Relaxed crystal structures

Bi5Nb3O15 (Pnc2), relaxed in HSE06+D3:
{"group": "Pnc2", "cell": {"a": 21.332, "b": 5.42, "c": 5.494}, "sites": [["Bi", "2a", 0, 0, 0], ["Bi", "4c", 0.2575, 0.0094, 0.0623], ["Bi", "4c", 0.3767, 0.52, 0.0171], ["Nb", "2b", 0.5, 0, 0.0793], ["Nb", "4c", 0.1087, 0.0003, 0.5813], ["O", "2a", 0, 0, 0.6175], ["O", "4c", 0.0898, 0.7691, 0.8659], ["O", "4c", 0.0882, 0.2431, 0.854], ["O", "4c", 0.1908, 0.007, 0.5853], ["O", "4c", 0.3065, 0.7505, 0.3293], ["O", "4c", 0.3085, 0.2446, 0.3166], ["O", "4c", 0.4122, 0.5934, 0.64], ["O", "4c", 0.4802, 0.2463, 0.3679]]}

Bi2O2(TeO3) (Aem2), relaxed in HSE06+D3:
{"group": "Aem2", "cell": {"a": 11.495, "b": 16.315, "c": 5.453}, "sites": [["Bi", "4c", 0.1225, 0.25, 0], ["Bi", "4c", 0.3764, 0.25, 0.4854], ["Bi", "8d", 0.1087, 0.0851, 0.4688], ["Te", "8d", 0.3698, 0.0792, 0.9645], ["O", "4a", 0, 0, 0.2708], ["O", "4c", 0.2112, 0.25, 0.3467], ["O", "8d", 0.0212, 0.1599, 0.185], ["O", "8d", 0.2393, 0.0433, 0.1326], ["O", "8d", 0.2964, 0.1582, 0.7733], ["O", "8d", 0.4349, 0.1452, 0.209]]}

BiCuO2 (P21/m), relaxed in HSE06+D3:
{"group": "P2_1/m", "cell": {"a": 6.053, "b": 3.528, "c": 6.621, "beta": 118.34}, "sites": [["Bi", "2e", 0.0801, 0.25, 0.2694], ["Cu", "2e", 0.4669, 0.25, 0.8303], ["O", "2e", 0.1257, 0.25, 0.6985], ["O", "2e", 0.8004, 0.25, 0.9174]]}

BaBi2O4 (C2/m), relaxed in HSE06+D3:
{"group": "C2/m", "cell": {"a": 19.383, "b": 4.385, "c": 6.013, "beta": 91.54}, "sites": [["Ba", "4i", 0.232, 0, 0.2674], ["Bi", "4i", 0.0973, 0, 0.8163], ["Bi", "4i", 0.431, 0, 0.7311], ["O", "4i", 0.0822, 0, 0.1678], ["O", "4i", 0.2007, 0, 0.8422], ["O", "4i", 0.3366, 0, 0.5808], ["O", "4i", 0.4075, 0, 0.0726]]}

Cs5BiO (Immm), relaxed in HSE06+D3:
{"group": "Immm", "cell": {"a": 6.269, "b": 7.966, "c": 11.39}, "sites": [["Cs", "2a", 0, 0, 0], ["Cs", "8l", 0, 0.2487, 0.3428], ["Bi", "2d", 0.5, 0, 0.5], ["O", "2b", 0, 0.5, 0.5]]}

Bi3B5O12 (Pnma), relaxed in HSE06+D3:
{"group": "Pnma", "cell": {"a": 6.5, "b": 7.7, "c": 18.448}, "sites": [["Bi", "4c", 0.0387, 0.25, 0.185], ["Bi", "8d", 0.0136, 0.5162, 0.5961], ["B", "4c", 0.2043, 0.25, 0.9885], ["B", "4c", 0.3321, 0.25, 0.4817], ["B", "4c", 0.4353, 0.25, 0.6108], ["B", "8d", 0.1264, 0.5957, 0.2306], ["O", "4c", 0.0295, 0.25, 0.0399], ["O", "4c", 0.1383, 0.25, 0.9142], ["O", "4c", 0.1853, 0.25, 0.4271], ["O", "4c", 0.2763, 0.25, 0.5533], ["O", "4c", 0.339, 0.25, 0.1463], ["O", "4c", 0.3809, 0.25, 0.7684], ["O", "8d", 0.1121, 0.5937, 0.1564], ["O", "8d", 0.1452, 0.0568, 0.2654], ["O", "8d", 0.173, 0.5918, 0.501]]}
